Relaxed surfaces of Cu2HgSiSe3S (Pmn21)

Miller indices refer to the conventional cell with roughly a = 7.9 Å, b = 6.7 Å, c = 6.5 Å. A slab's termination, or an adsorbate's site, needn't be the most stable one. Unless it was free, the lattice is the bulk crystal's, which may come from another functional.

A (110) slab (12 Cu, 6 Hg, 6 S, 18 Se and 6 Si atoms), relaxed in r2SCAN+rVV10:
48
Lattice="6.4969 0 0 0 10.3236 0 0 0 28.4378" pbc="T T F"
S 0.512 2.455 7.136
Se 4.209 10.106 7.563
Hg 2.879 1.982 7.685
Cu 6.363 0.571 8.123
Se 0.733 5.914 8.188
Si 0.036 3.841 8.703
Se 4.22 3.979 8.784
Cu 2.901 5.936 8.966
Se 1.078 9.302 9.341
Si 3.348 9.559 9.612
Se 4.26 7.506 9.996
Cu 0.202 7.181 10.143
Cu 3.247 2.812 10.656
Se 0.863 3.161 10.747
S 3.85 0.666 11.141
Hg 6.447 0.677 11.106
S 0.627 6.641 12.279
Hg 3.193 6.568 12.284
Se 4.135 4.105 12.574
Cu 6.495 4.504 12.579
Cu 3.278 10.272 13.196
Se 0.884 10.142 13.478
Si 0.049 8.037 13.81
Se 4.271 8.24 14.035
Se 1.023 3.301 14.403
Si 3.298 3.504 14.628
Se 4.133 1.4 14.96
Cu 0.03 1.269 15.242
Cu 3.247 7.037 15.859
Se 0.887 7.436 15.864
S 3.876 4.9 16.159
Hg 6.441 4.973 16.154
Hg 3.199 0.541 17.332
S 0.601 0.552 17.297
Se 4.112 8.38 17.691
Cu 6.496 8.729 17.782
Cu 3.451 4.36 18.295
Se 1.011 4.035 18.442
Si 0.099 1.982 18.826
Se 4.326 2.239 19.097
Cu 6.149 5.605 19.472
Se 0.971 7.562 19.653
Si 3.285 7.7 19.734
Se 3.982 5.627 20.25
Cu 3.115 0.647 20.315
Hg 6.127 9.559 20.753
Se 0.961 1.435 20.874
S 3.761 9.086 21.302

A (010) slab (8 Cu, 4 Hg, 4 S, 12 Se and 4 Si atoms), relaxed in r2SCAN+rVV10:
32
Lattice="6.4969 0 0 0 7.9165 0 0 0 25.3139" pbc="T T F"
Se 4.134 1.792 7.013
Se 4.134 6.125 7.013
Se 1.054 0 7.699
Cu 6.3 1.976 7.897
Cu 6.3 5.94 7.897
Si 3.33 0 8.17
Hg 3.282 3.958 8.279
S 0.646 3.958 8.465
Hg 6.418 0 10.201
S 3.813 0 10.276
Si 0.032 3.958 10.52
Se 4.246 3.958 10.766
Cu 3.244 1.863 11.41
Cu 3.244 6.054 11.41
Se 0.855 2.122 11.614
Se 0.855 5.795 11.614
Se 4.104 1.837 13.7
Se 4.104 6.08 13.7
Cu 6.493 2.095 13.904
Cu 6.493 5.821 13.904
Se 0.998 0 14.547
Si 3.28 0 14.794
S 0.565 3.958 15.038
Hg 3.169 3.958 15.112
S 3.894 0 16.849
Hg 0.034 0 17.035
Si 0.081 3.958 17.144
Cu 3.052 1.982 17.417
Cu 3.052 5.934 17.417
Se 4.302 3.958 17.615
Se 0.886 2.167 18.301
Se 0.886 5.75 18.301

A (101) slab (12 Cu, 6 Hg, 6 S, 18 Se and 6 Si atoms), relaxed in r2SCAN+rVV10 with the first 20 atoms held:
48
Lattice="6.6262 0 0 0 10.2411 0 0 0 29.2065" pbc="T T F"
Se 2.274 3.896 11.458
Se 4.352 9.017 11.458
Hg 5.586 1.058 12.092
Hg 1.04 6.179 12.092
Se 1.397 0.373 12.927
Se 5.229 5.494 12.927
Cu 2.072 2.619 13.486
Cu 4.554 7.74 13.486
Se 4.352 2.126 14.207
Se 2.274 7.246 14.207
Si 5.507 4.048 14.688
Si 1.119 9.169 14.688
S 0.955 3.692 15.123
S 5.672 8.812 15.123
Cu 4.554 0.386 15.855
Cu 2.072 5.506 15.855
Se 4.352 4.895 16.48
Se 2.274 10.016 16.48
Hg 1.04 2.057 17.114
Hg 5.586 7.178 17.114
Se 5.045 9.304 7.711
Se 1.202 4.495 7.802
Hg 0.615 0.168 8.02
Cu 4.795 1.142 8.857
Se 4.432 6.091 8.995
Cu 2.083 6.328 9.036
Se 2.427 1.258 9.273
Si 1.149 3.247 9.574
Si 5.38 7.988 9.664
S 5.721 2.7 10.106
S 0.893 7.861 10.079
Cu 4.543 4.538 10.798
Cu 2.075 9.641 10.828
Se 5.234 1.364 17.982
Se 1.407 6.5 17.967
Cu 4.589 3.66 18.534
Cu 1.912 8.827 18.56
Se 4.239 8.283 19.109
Se 2.283 3.119 19.206
Si 5.515 10.084 19.717
Si 1.301 5.131 19.834
S 5.755 4.874 20.151
Cu 2.215 1.054 20.396
S 0.824 9.6 20.364
Cu 4.181 6.38 20.472
Hg 5.274 2.788 21.198
Se 4.266 0.558 21.573
Se 2.258 5.84 21.673

A (120) slab (16 Cu, 8 Hg, 8 S, 24 Se and 8 Si atoms), relaxed in r2SCAN+rVV10:
64
Lattice="6.4969 0 0 0 17.1636 0 0 0 27.3588" pbc="T T F"
Se 4.208 0.574 7.048
S 0.505 3.245 7.444
Cu 6.368 1.144 7.849
Hg 2.873 2.621 7.87
Se 1.087 16.36 8.314
Se 4.178 14.433 8.453
Si 3.36 16.516 8.786
Cu 6.337 14.677 9.347
Si 0.026 4.1 9.352
Se 4.212 4.266 9.458
Se 0.742 6.228 9.504
Se 4.165 10.532 10.088
Cu 2.912 6.081 10.275
Hg 3.302 12.981 10.501
Hg 6.429 0.28 10.617
S 3.807 0.304 10.677
S 0.676 13.111 10.686
Cu 3.24 2.52 10.831
Cu 6.315 11.068 10.859
Se 0.841 2.777 11.058
Se 1.073 9.218 11.554
Cu 0.186 6.955 11.716
Se 4.244 7.342 11.694
Si 3.336 9.446 11.911
Si 0.049 13.972 12.549
Cu 3.259 16.248 12.486
Se 4.261 14.074 12.726
Se 0.866 16.095 12.766
Se 4.113 3.279 13.027
Cu 6.487 3.62 13.173
S 0.624 5.748 13.553
Hg 3.217 5.759 13.616
Hg 6.466 10.311 13.743
S 3.873 10.322 13.805
Cu 3.238 12.451 14.186
Se 0.864 12.792 14.332
Se 1.012 1.996 14.633
Se 4.115 17.139 14.593
Si 3.298 2.098 14.81
Cu 0.011 16.986 14.873
Si 0.087 6.624 15.448
Cu 3.434 9.115 15.643
Se 0.996 8.728 15.665
Se 4.321 6.852 15.805
Se 4.089 13.293 16.301
Cu 3.066 5.002 16.499
Cu 6.488 13.55 16.528
S 3.924 2.96 16.673
S 0.559 15.766 16.682
Hg 3.18 15.79 16.742
Hg 0.053 3.089 16.857
Cu 6.16 9.99 17.084
Se 0.917 5.538 17.271
Se 3.991 9.842 17.855
Se 0.964 11.804 17.901
Cu 3.088 1.393 18.012
Si 3.274 11.971 18.007
Si 0.111 16.718 18.573
Se 0.93 1.637 18.905
Se 4.336 16.874 19.045
Hg 6.121 13.449 19.489
Cu 3.119 14.926 19.51
S 3.754 12.825 19.915
Se 0.959 15.496 20.311

A (113) slab (24 Cu, 12 Hg, 12 S, 36 Se and 12 Si atoms), relaxed in r2SCAN+rVV10 with the first 35 atoms held:
96
Lattice="10.3236 0 0 2.4353 16.5702 0 0 0 25.9578" pbc="T T F"
Cu 4.355 3.381 10.919
Se 2.638 14.025 10.86
Hg 7.838 11.126 11.054
Se 9.403 13.268 11.315
Si 0.718 2.07 11.503
Se 10.409 4.274 11.484
Cu 3.979 9.916 11.665
Se 5.385 11.91 11.761
Cu 7.562 0.912 11.971
S 1.83 10.459 12.069
Se 6.392 3.012 12.155
Si 10.823 8.776 12.176
Se 2.833 2.159 12.386
Hg 6.138 16.204 12.421
S 9.711 0.827 12.643
Cu 7.186 7.446 12.717
Se 8.708 9.351 12.852
Cu 2.537 15.277 12.911
Hg 3.585 6.451 13.047
Se 5.15 8.594 13.307
Si 9.224 13.966 13.495
Se 8.592 16.17 13.477
Cu 10.05 5.241 13.657
Se 1.132 7.236 13.753
Cu 5.744 12.808 13.964
S 7.901 5.785 14.061
Se 4.574 14.908 14.147
Si 6.57 4.102 14.168
Hg 1.885 11.529 14.414
Se 11.339 14.055 14.378
S 7.893 12.723 14.635
Cu 2.934 2.772 14.71
Se 4.455 4.677 14.844
Cu 8.608 10.603 14.903
Hg 9.656 1.777 15.039
Se 8.093 13.735 7.107
Hg 2.875 5.441 7.243
Se 5.286 5.991 7.34
Se 10.776 5.257 7.468
S 7.93 3.204 8.098
Si 8.999 12.045 8.092
Se 4.456 12.504 8.064
Se 11.256 11.98 8.192
S 7.927 10.212 8.295
Cu 10.2 3.221 8.379
Cu 5.834 10.704 8.587
Se 4.393 2.337 8.656
Si 6.539 1.874 8.787
Hg 1.826 9.665 8.928
Se 0.949 1.336 9.301
Cu 3.212 0.457 9.384
Si 4.946 6.763 9.424
Se 4.344 9.013 9.432
Cu 8.056 13.875 9.45
Cu 8.619 8.579 9.552
Hg 11.921 16.005 9.565
Cu 1.422 5.381 9.71
Se 9.395 16.481 9.76
Se 10.747 7.743 10.122
Si 4.714 13.366 10.066
S 6.139 15.016 10.094
Se 7.059 6.941 10.366
Hg 7.93 4.464 10.518
S 3.578 5.53 10.577
Cu 11.495 12.065 10.633
Se 0.889 3.943 15.309
Se 4.364 11.456 15.383
Si 4.892 9.203 15.529
Se 7.184 2.521 15.711
Cu 5.997 0.332 15.765
S 3.752 0.947 15.96
Cu 1.565 8.033 15.983
Se 7.09 9.133 16.179
Se 10.654 10.373 16.208
Si 4.766 15.878 16.221
S 3.639 8.114 16.78
Se 2.583 16.377 16.758
Hg 7.81 6.545 16.921
Cu 11.275 14.379 16.912
Cu 4.321 5.953 17.01
Hg 7.85 14.08 16.972
Cu 3.794 12.767 17.226
Si 10.91 4.778 17.499
Se 10.362 6.968 17.483
Hg 3.254 2.677 17.564
Cu 7.631 3.839 17.643
Cu 7.735 10.762 17.579
Se 9.537 15.884 17.562
Si 10.591 12.115 17.676
Se 5.375 14.44 17.837
Cu 10.216 1.738 17.878
Se 6.132 5.41 18.43
S 1.986 13.006 18.418
Se 2.656 4.863 18.517
S 9.607 3.608 18.703
Se 8.802 12.134 19.001

A (212) slab (20 Cu, 10 Hg, 10 S, 30 Se and 10 Si atoms), relaxed in r2SCAN+rVV10 with the first 31 atoms held:
80
Lattice="10.2411 0 0 -4.1216 14.172 0 0 0 26.6137" pbc="T T F"
Se 1.127 4.794 11.03
Cu 4.507 9.442 11.031
Si 3.049 6.044 11.071
Cu 1.62 2.406 11.164
S 7.813 6.352 11.418
Se -1.224 9.852 11.543
Se 6.247 2.85 11.766
Se 0.373 13.136 11.87
Cu -0.613 5.566 12.499
Si 8.17 1.941 12.626
Hg 1.058 8.923 12.574
Cu 2.619 12.703 12.632
S 2.693 1.941 13.09
Se 3.896 5.599 13.155
Se 5.494 9.552 13.228
Hg 6.179 6.978 13.311
Cu 4.507 3.246 13.379
Se -2.995 12.77 13.378
Si -1.072 14.02 13.419
Cu -2.501 10.382 13.512
S 7.813 0.156 13.766
Se 9.017 3.656 13.891
Se 2.126 10.826 14.114
Se 0.373 6.94 14.218
Cu 5.506 13.542 14.847
Hg 1.058 2.727 14.922
Cu 2.619 6.507 14.98
Si 4.048 9.917 14.974
S -1.429 9.917 15.438
Se -0.225 13.575 15.503
Se 5.494 3.356 15.576
Se 4.393 11.276 7.131
Se 0.14 0.89 7.192
Cu 5.994 12.745 7.752
Se 7.747 3.707 8.132
S 6.772 0.087 8.254
Se 0.986 11.064 8.421
Se -0.632 7.67 8.499
Si 1.753 0.486 8.606
Cu 8.499 1.502 8.648
Si 2.974 12.155 8.608
Hg -0.529 5.006 8.969
Hg 5.444 7.12 8.975
S -2.391 12.647 9.166
Se 3.13 2.032 9.257
Cu 1.229 8.904 9.291
Se 4.266 5.036 9.391
Se 6.438 9.308 9.375
Cu -0.52 11.712 10.125
Hg 5.444 0.817 10.205
Cu 6.964 4.61 10.173
Si -1.983 8.147 10.248
S 2.73 8.141 10.716
Se 3.76 11.733 10.777
Se 9.6 1.551 10.88
Hg 5.961 13.057 11.087
Hg 6.105 0.805 15.542
Se 7.289 6.463 15.674
Si -1.089 7.872 15.769
Cu 0.466 11.163 15.921
Cu 7.869 3.994 16.035
S 3.639 8.157 16.146
Se 5.069 11.518 16.219
Se 2.151 4.638 16.361
Se 0.282 0.806 16.57
Cu 5.266 6.846 16.888
Cu 2.722 0.6 17.17
Cu 3.145 12.352 17.18
Si 8.754 2.022 17.288
Si 4.05 3.815 17.432
Cu 0.166 5.144 17.502
Hg 1.649 9.111 17.547
Se -0.341 7.421 17.881
Se 7.369 0.405 18.139
S 8.716 3.899 18.154
Se 1.234 11.527 18.169
Cu 5.326 1.321 18.342
Hg -2.054 12.439 18.342
S 3.376 2.152 18.609
Se 4.93 5.395 18.676

A (001) slab (8 Cu, 4 Hg, 4 S, 12 Se and 4 Si atoms), relaxed in r2SCAN+rVV10 with the first 12 atoms held:
32
Lattice="6.6262 0 0 0 7.9165 0 0 0 27.0116" pbc="T T F"
Hg 1.04 0 12.487
Cu 4.554 2.091 12.574
Si 1.119 3.958 12.597
Cu 4.554 5.825 12.574
S 5.672 3.958 13.159
Se 2.274 2.167 13.445
Se 2.274 5.75 13.445
Se 5.229 0 13.567
Hg 5.586 3.958 15.736
Si 5.507 0 15.846
Cu 2.072 1.867 15.823
Cu 2.072 6.049 15.823
Se 5.413 0 6.901
Si 5.507 0 8.992
Hg 5.274 3.958 9.644
S 0.872 0 9.888
Cu 2.071 1.799 9.867
Cu 2.071 6.117 9.867
Se 4.358 1.674 10.206
Se 4.358 6.242 10.206
Se 1.279 3.958 10.288
S 0.952 0 16.397
Se 4.342 1.788 16.695
Se 4.342 6.129 16.695
Se 1.383 3.958 16.805
Hg 1.524 0 18.917
Cu 4.38 2.6 18.944
Cu 4.38 5.316 18.944
Si 1.13 3.958 19.097
S 5.805 3.958 19.922
Se 2.301 2.203 20.039
Se 2.301 5.714 20.039

A (101) slab (12 Cu, 6 Hg, 6 S, 18 Se and 6 Si atoms), relaxed in r2SCAN+rVV10 with the first 16 atoms held:
48
Lattice="6.6262 0 0 0 10.2411 0 0 0 28.3718" pbc="T T F"
Se 1.397 4.495 12.092
Se 5.229 9.615 12.092
Cu 4.554 1.62 12.652
Cu 2.072 6.741 12.652
Se 2.274 1.127 13.372
Se 4.352 6.247 13.372
Si 1.119 3.049 13.854
Si 5.507 8.17 13.854
S 5.672 2.693 14.288
S 0.955 7.813 14.288
Cu 4.554 4.507 15.021
Cu 2.072 9.628 15.021
Se 2.274 3.896 15.645
Se 4.352 9.017 15.645
Hg 5.586 1.058 16.28
Hg 1.04 6.179 16.28
Se 5.565 3.585 7.115
Se 1.061 8.706 7.115
Se 4.52 0.136 8.173
Cu 2.155 0.174 8.207
Se 2.106 5.256 8.173
Cu 4.471 5.294 8.207
Si 5.536 2.1 8.773
Si 1.09 7.221 8.773
S 1.031 1.768 9.324
S 5.595 6.889 9.324
Cu 2.147 3.651 9.92
Cu 4.479 8.772 9.92
Se 4.373 2.879 10.635
Se 2.253 8 10.635
Hg 1.048 0.056 11.221
Hg 5.578 5.177 11.221
Se 1.395 0.374 17.11
Se 5.231 5.495 17.11
Cu 1.981 2.646 17.705
Cu 4.645 7.766 17.705
Se 4.282 2.146 18.323
Se 2.344 7.266 18.323
Si 5.441 4.066 18.926
Si 1.185 9.187 18.926
S 0.864 3.589 19.387
S 5.762 8.71 19.387
Cu 4.43 0.224 19.782
Cu 2.197 5.345 19.782
Se 4.319 4.799 20.727
Se 2.307 9.919 20.727
Hg 6.47 1.326 21.023
Hg 0.156 6.447 21.023

A (112) slab (32 Cu, 16 Hg, 16 S, 48 Se and 16 Si atoms), relaxed in r2SCAN+rVV10 with the first 50 atoms held:
128
Lattice="12.1978 0 0 3.0767 20.4166 0 0 0 25.0877" pbc="T T F"
Se 6.127 9.43 10.561
Se 7.665 19.638 10.561
Si 3.885 9.128 10.943
Si 5.424 19.337 10.943
Se 10.016 0.124 11.071
Se 11.555 10.333 11.071
Cu 8.363 1.912 11.253
Cu 9.902 12.12 11.253
Se 4.065 3.364 11.431
Se 5.604 13.572 11.431
Cu 1.813 2.52 11.596
Se 9.882 3.743 11.645
Cu 3.351 12.728 11.596
Se 11.421 13.951 11.645
Hg 7.984 5.611 11.742
Hg 9.522 15.819 11.742
Se 3.801 7.002 11.799
Se 5.34 17.211 11.799
S 1.52 0.391 12.273
Hg 1.215 6.512 12.251
Se 9.23 7.905 12.309
S 3.058 10.599 12.273
Hg 2.753 16.721 12.251
Se 10.768 18.113 12.309
Cu 7.478 9.59 12.544
Cu 9.017 19.798 12.544
S 6.856 1.417 12.852
Cu 13.126 10.197 12.887
S 8.394 11.625 12.852
Cu 14.664 20.406 12.887
Si 5.43 2.978 13.236
Si 6.969 13.186 13.236
Se 0.989 4.065 13.297
Se 2.527 14.273 13.297
Si 10.945 3.763 13.68
Si 12.484 13.972 13.68
Se 6.417 4.968 13.807
Se 7.955 15.176 13.807
Cu 4.764 6.756 13.99
Cu 6.302 16.964 13.99
Se 12.664 8.207 14.167
Se 14.202 18.415 14.167
Cu 10.411 7.363 14.333
Cu 11.95 17.572 14.333
Se 6.283 8.587 14.382
Se 7.821 18.795 14.382
Hg 2.846 0.246 14.479
Se 10.861 1.637 14.536
Hg 4.384 10.455 14.479
Se 12.4 11.846 14.536
Se 9.764 4.933 7.42
S 5.006 12.501 7.405
Se 11.27 15.179 7.445
S 3.287 2.212 7.569
Hg 10.998 1.129 7.655
Se 3.132 5.926 7.91
Se 4.59 16.164 7.953
Si 4.156 14.059 8.414
Si 2.54 3.897 8.531
Se 9.348 8.462 8.483
Se 10.915 18.796 8.528
Cu 1.346 1.333 8.656
Si 8.127 4.408 8.723
Si 9.644 14.644 8.753
Se 7.408 2.293 8.934
Se 2.862 9.256 8.896
Se 8.843 12.548 8.92
Se 4.44 19.442 8.919
Cu 8.856 0.484 8.973
Cu 1.603 7.267 9.142
Cu 3.037 17.536 9.142
Cu 9.884 10.547 9.312
Cu 7.312 7.742 9.419
Cu 8.882 17.984 9.397
Hg 4.841 1.585 9.536
S 6.593 5.686 9.466
Hg 6.2 11.788 9.49
S 8.115 15.937 9.46
Se 0.666 3.406 9.631
Cu 10.502 4.851 9.642
Hg 13.624 11.313 9.572
Se 2.246 13.759 9.614
Cu 11.905 15.216 9.697
Cu 4.123 5.243 9.977
Cu 5.623 15.467 9.984
S 11.93 6.71 10.129
S 13.412 16.954 10.172
Si 10.515 8.307 10.425
Si 12.055 18.612 10.478
Se 4.098 2.558 15.043
S 10.104 5.245 15.02
Se 5.625 12.755 15.023
S 11.776 15.412 15.052
Hg 9.763 11.879 15.269
Hg 8.221 1.278 15.453
Cu 2.104 3.958 15.454
S 3.079 6.132 15.477
Cu 3.629 14.176 15.462
S 4.571 16.388 15.506
Cu 7.928 4.926 15.742
Se 9.506 9.161 15.703
Cu 9.617 15.153 15.724
Si 1.805 7.85 16.025
Si 3.308 18.137 16.046
Se 11.214 19.137 16.013
Cu 0.405 1.553 16.122
Cu 1.887 11.7 16.128
Si 8.988 19.001 16.406
Si 7.355 8.847 16.453
Se 3.003 9.654 16.629
Se 4.561 19.917 16.642
Cu 5.67 1.809 16.709
Cu 7.237 12.12 16.7
Hg 11.888 4.891 16.784
Hg 5.075 6.381 16.791
Hg 6.585 16.605 16.791
Cu 11.055 8.262 17.032
Se 7.534 3.084 17.135
Se 9.081 13.361 17.216
Se 7.437 6.721 17.423
Se 8.956 16.869 17.394
Se 1.308 3.145 17.537
Se 2.972 13.153 17.531
Hg 14.138 15.374 17.477
S 6.587 10.248 17.718
S 8.128 20.359 17.691
Se 14.166 17.83 17.82
Se 12.854 7.259 17.903

A (312) slab (24 Cu, 12 Hg, 12 S, 36 Se and 12 Si atoms), relaxed in r2SCAN+rVV10 with the first 47 atoms held:
96
Lattice="12.1978 0 0 3.7386 14.2778 0 0 0 28.4003" pbc="T T F"
S 9.979 10.837 11.414
Se 3.668 0.065 11.546
Cu 11.733 5.824 11.549
Si 9.151 8.873 11.688
Se 12.835 13.373 11.911
Si 2.468 8.028 12.005
Cu 12.109 11.05 12.116
Se 6.614 2.092 12.354
Cu 5.558 10.397 12.362
Se 12.431 1.684 12.507
Hg 15.421 13.405 12.576
Se 10.08 4.536 12.803
Hg 8.652 12.436 12.941
S 13.241 6.732 12.956
Se 3.31 3.566 13.168
Cu 2.486 1.269 13.26
S 6.379 5.629 13.37
Cu 8.133 0.616 13.506
Se 3.807 9.135 13.503
Si 5.552 3.665 13.645
Se 9.235 8.165 13.868
Si 11.067 2.821 13.962
Cu 8.509 5.843 14.073
Cu 1.959 5.189 14.318
Se 6.754 11.162 14.311
Hg 11.822 8.197 14.533
Se 12.571 10.754 14.464
Se 10.219 13.607 14.76
S 9.641 1.525 14.913
Hg 5.053 7.228 14.897
Se 3.449 12.636 15.125
Cu 14.823 10.34 15.217
S 2.78 0.421 15.327
Se 12.405 3.928 15.46
Cu 8.273 9.686 15.463
Si 5.691 12.736 15.601
Se 5.636 2.957 15.824
Si 11.206 11.891 15.919
Cu 4.91 0.635 16.03
Se 3.154 5.955 16.267
Cu 14.296 14.259 16.275
Se 8.971 5.547 16.421
Hg 8.222 2.989 16.49
Se 6.62 8.399 16.717
Hg 1.453 2.02 16.854
S 9.78 10.595 16.869
Se 12.048 7.428 17.081
Se 13.592 12.396 8.242
Hg 15.689 13.706 8.171
Hg 4.562 9.657 8.318
Se 7.298 11.92 8.56
Se 1.608 0.846 8.894
Se 10.54 14.004 8.897
S 9.864 1.625 9.332
Se 12.454 4.443 9.633
Cu 3.043 11.323 9.647
Cu 9.319 12.165 9.749
Si 12.647 14.003 9.69
Hg 12.098 8.11 10.013
Si 6.203 13.206 9.951
Cu 12.023 2.121 10.107
Se 9.825 7.177 10.273
Se 3.757 6.889 10.53
Cu 5.752 0.586 10.736
Se 13.739 9.812 10.847
Hg 2.418 4.521 10.868
Se 6.956 8.936 11.047
S 4.676 12.019 11.01
Hg 8.925 2.811 11.258
Cu 5.806 7.023 11.75
Cu 4.771 4.561 17.429
Cu 11.212 5.046 17.368
S 2.683 9.623 17.355
Cu 4.853 9.761 17.434
Se 12.598 12.871 17.428
Si 2.143 7.593 17.649
Se 5.672 12.074 17.815
Hg 8.285 12.382 17.901
Si 7.655 6.734 17.998
Cu 10.29 8.737 17.961
Cu 7.828 0.53 18.19
Se 11.628 0.877 18.233
Se 5.47 0.43 18.403
Se 3.103 3.21 18.545
Si 10.74 2.949 18.654
S 6.044 5.677 18.866
Cu 5.209 14.161 18.959
Se 8.54 2.514 19.193
Cu 1.636 4.87 19.371
Se 8.928 7.71 19.513
S 11.643 4.569 19.558
Cu 6.543 3.775 19.788
Se 2.401 7.007 19.766
Si 4.019 1.556 19.949
S 2.631 0.287 20.766
Se 5.442 2.526 21.352

A (213) slab (24 Cu, 12 Hg, 12 S, 36 Se and 12 Si atoms), relaxed in r2SCAN+rVV10 with the first 37 atoms held:
96
Lattice="12.1978 0 0 -2.0611 15.2986 0 0 0 26.8905" pbc="T T F"
S 6.657 5.82 11.839
Se 7.401 2.197 12.017
Hg 11.583 0.818 12.209
S -0.204 6.934 12.226
Se 6.127 9.619 12.19
Cu 11.078 4.876 12.286
Si 10.568 8.538 12.324
Se 5.604 13.85 12.305
Se 0.631 3.176 12.357
Cu 9.902 12.39 12.39
Se -0.777 14.261 12.448
Hg 4.814 1.796 12.549
Cu 4.527 5.535 12.515
Se -0.643 10.598 12.53
Si 3.885 9.39 12.62
Cu 3.351 13.049 12.619
S 3.058 11.075 13.665
Se 3.801 7.452 13.843
Hg 7.984 6.073 14.035
Se 2.527 14.874 14.016
Se 4.065 3.806 14.131
Cu 7.478 10.131 14.113
S 8.394 12.189 14.052
Si 6.969 13.793 14.15
Cu 8.363 2.346 14.216
Se 9.23 8.431 14.183
Se 9.882 4.218 14.274
Cu 0.928 10.79 14.342
Se 10.016 0.555 14.356
Cu 1.813 3.005 14.445
Hg 1.215 7.051 14.375
Si 0.286 14.645 14.446
S 1.52 1.032 15.491
Se 0.202 12.707 15.669
Se 0.989 4.83 15.842
S 6.856 2.145 15.878
Hg 4.384 11.328 15.861
Hg 3.468 2.101 6.885
Se -0.921 14.803 8.08
Se 6.125 8.193 8.347
Se 6.62 0.327 8.408
Se 0.667 3.549 8.556
Se 6.337 3.86 8.745
S 5.216 11.995 8.667
Hg 4.846 6.141 8.981
Cu 4.971 1.924 9.08
Cu 4.814 9.891 9.233
Si 4.172 13.653 9.329
Cu 11.17 2.264 9.432
Si 9.661 14.374 9.453
Hg 9.341 6.541 9.85
S 10.159 0.416 9.96
Se 9.285 12.237 10.015
Se 9.669 4.146 10.314
Cu -0.337 15.23 10.311
Si 1.858 3.355 10.401
Se 9.366 8.925 10.401
S 3.246 1.686 10.45
Se 2.879 9.146 10.545
Se 2.218 13.584 10.466
Cu 7.546 0.159 10.574
Cu 6.773 7.761 10.607
Si 7.365 4.074 10.736
Se 3.005 5.359 10.687
Hg 1.261 11.22 10.865
Hg 6.816 11.894 10.873
Cu 1.619 7.209 11.059
Si 5.473 3.713 15.996
Se 0.523 9.027 15.975
Se 5.606 13.72 15.993
Cu 5.817 0.106 16.13
Se 6.345 5.882 16.132
Se 6.267 9.465 16.052
Cu 4.525 7.705 16.2
Cu 11.539 0.943 16.263
Cu 10.303 8.134 16.337
Si 10.903 4.528 16.366
Hg 9.775 12.446 16.715
Si 2.465 8.902 17.128
Cu 2.027 12.95 17.125
Hg 3.392 1.158 17.293
Cu 2.732 5.356 17.309
S 10.245 6.224 17.462
Se 10.768 2.717 17.621
Cu 8.08 6.602 17.695
Se 9.698 10.026 17.651
Cu 7.272 13.352 17.676
Se 4.207 3.625 17.889
Se 9.155 14.606 17.942
S 3.345 7.303 18.098
Si 7.454 9.811 18.08
Se 2.586 10.905 18.23
Se 2.905 14.732 18.264
Cu 4.777 11.174 18.619
S 6.824 11.618 19.05
Se 7.099 7.99 19.283

A (103) slab (20 Cu, 10 Hg, 10 S, 30 Se and 10 Si atoms), relaxed in r2SCAN+rVV10 with the first 28 atoms held:
80
Lattice="6.6262 0 0 0 24.622 0 0 0 24.3004" pbc="T T F"
S 0.955 8.34 10.215
S 5.672 20.651 10.215
Hg 1.04 0.025 10.612
Hg 5.586 12.336 10.612
Se 4.352 9.993 10.964
Se 2.274 22.304 10.964
Cu 4.554 2.019 11.248
Cu 2.072 14.33 11.248
Se 1.397 12.051 11.653
Se 5.229 24.362 11.653
Si 1.119 3.814 11.763
Si 5.507 16.125 11.763
Se 2.274 1.862 12.107
Se 4.352 14.173 12.107
Cu 4.554 5.621 12.233
Cu 2.072 17.932 12.233
S 5.672 3.665 12.304
S 0.955 15.976 12.304
Hg 1.04 7.661 12.701
Hg 5.586 19.972 12.701
Se 2.274 5.318 13.053
Se 4.352 17.629 13.053
Cu 4.554 9.655 13.337
Cu 2.072 21.966 13.337
Se 5.229 7.376 13.742
Se 1.397 19.687 13.742
Si 1.119 11.449 13.851
Si 5.507 23.76 13.851
Se 5.532 8.767 7.366
Se 1.094 21.078 7.366
Se 2.432 10.614 7.495
Se 4.194 22.925 7.495
Cu 4.775 10.959 7.731
Cu 1.851 23.27 7.731
S 0.647 0.463 7.778
S 5.979 12.774 7.778
Si 5.255 0.03 8.33
Si 1.371 12.341 8.33
Se 4.151 1.967 8.808
Se 2.475 14.278 8.808
Cu 1.756 1.989 8.878
Cu 4.87 14.3 8.878
Hg 5.349 4.357 9.065
Hg 1.278 16.668 9.065
Se 1.361 4.281 9.469
Si 5.519 8.503 9.533
Se 5.265 16.592 9.469
Si 1.107 20.814 9.533
Cu 2.039 6.539 9.686
Cu 4.587 18.85 9.686
Cu 1.997 10.529 9.873
Cu 4.629 22.84 9.873
Se 4.343 6.54 10.057
Se 2.283 18.851 10.057
Se 2.241 9.469 14.197
S 5.607 11.489 14.227
Se 4.385 21.78 14.197
S 1.019 23.8 14.227
Cu 2.19 1.175 14.39
Cu 4.436 13.486 14.39
Se 4.408 0.574 15.154
Se 2.218 12.885 15.154
Hg 5.786 2.972 15.284
Hg 0.84 15.283 15.284
Cu 1.947 4.875 15.466
Cu 4.679 17.186 15.466
Si 5.473 6.624 15.951
Si 1.153 18.935 15.951
Se 1.509 2.617 16.07
Cu 2.235 8.047 16.137
Hg 5.234 10.017 16.085
Se 5.117 14.928 16.07
Cu 4.391 20.358 16.137
Hg 1.392 22.328 16.085
Se 4.222 4.79 16.315
Se 2.404 17.101 16.315
S 0.824 6.463 16.648
S 5.802 18.774 16.648
Se 4.291 8.124 17.35
Se 2.335 20.435 17.35
